Relaxed point defects in BiAlO3 (Pcca)

Each is one defect in a periodic cell, named by the atoms that it adds and removes. Nearby atoms may have rearranged, and its site needn't be the most stable one. Unless it was free, the lattice is the bulk crystal's, which may come from another functional.

One O vacancy (Al16Bi16O47), relaxed in r2SCAN+rVV10:
79
Lattice="-10.6253 0 0 5.3126 0 9.8097 -15.9379 10.0979 0" pbc="T T T"
O -2.041 1.309 0.377
O -18.012 6.337 0.422
O -7.341 1.249 0.482
O -16.521 3.935 0.513
O -11.185 3.955 0.539
O -12.717 6.303 0.472
O -21.837 8.923 0.458
O -16.5 8.986 0.531
Bi -4.102 0.355 0.798
Bi -9.265 5.136 1.039
Bi -9.278 0.077 1.056
Bi -14.594 5.107 1.065
Al -11.911 2.561 1.36
Al -6.664 2.604 1.395
Al -17.213 7.6 1.382
Al -11.908 7.593 1.382
O -15.847 6.954 2.342
O -10.588 1.917 2.362
O -5.325 2.025 2.408
O -13.245 3.076 2.424
O -7.992 3.165 2.412
O -10.573 6.973 2.386
O -13.216 8.173 2.436
O -18.472 8.099 2.51
Al -9.311 2.545 3.431
Al -3.982 2.556 3.446
Al -19.896 7.608 3.43
Al -14.581 7.601 3.423
Bi -6.618 0.006 3.748
Bi -1.425 0.013 3.712
Bi -11.968 5.058 3.776
Bi -6.65 5.082 3.78
O -15.397 8.947 4.238
O -8.531 1.222 4.306
O -10.068 3.884 4.309
O -4.726 3.917 4.307
O -20.679 8.925 4.321
O -3.257 1.234 4.373
O -13.844 6.283 4.355
O -8.552 6.266 4.373
O -0.59 1.229 5.332
O -5.894 1.223 5.389
O -7.401 3.9 5.426
O -16.509 6.287 5.382
O -11.2 6.268 5.378
O -12.721 8.941 5.384
O -18.039 8.965 5.418
O -12.692 3.901 5.461
Bi 1.276 0.033 5.893
Bi -4.017 0.033 5.978
Bi -14.617 5.095 5.972
Bi -9.319 5.086 5.957
Al -6.659 2.538 6.289
Al -1.357 2.499 6.293
Al -17.301 7.599 6.266
Al -11.984 7.589 6.261
O -7.994 1.91 7.301
O -2.705 1.897 7.292
O -5.343 3.122 7.335
O -13.321 6.985 7.279
O -8.002 6.972 7.283
O -10.665 8.134 7.322
O -15.99 8.187 7.312
O -10.684 2.964 7.425
Al -3.982 2.566 8.338
Al -14.618 7.642 8.318
Al -9.3 7.602 8.326
Al -9.261 2.534 8.361
Bi 4.022 0.02 8.643
Bi -11.929 5.101 8.653
Bi -6.621 5.099 8.674
Bi -17.264 10.095 8.654
O -19.178 9.007 9.127
O -13.866 9.056 9.072
O -8.545 3.91 9.19
O -3.216 3.936 9.167
O -15.366 6.315 9.234
O -4.72 1.278 9.286
O -10.039 6.296 9.264
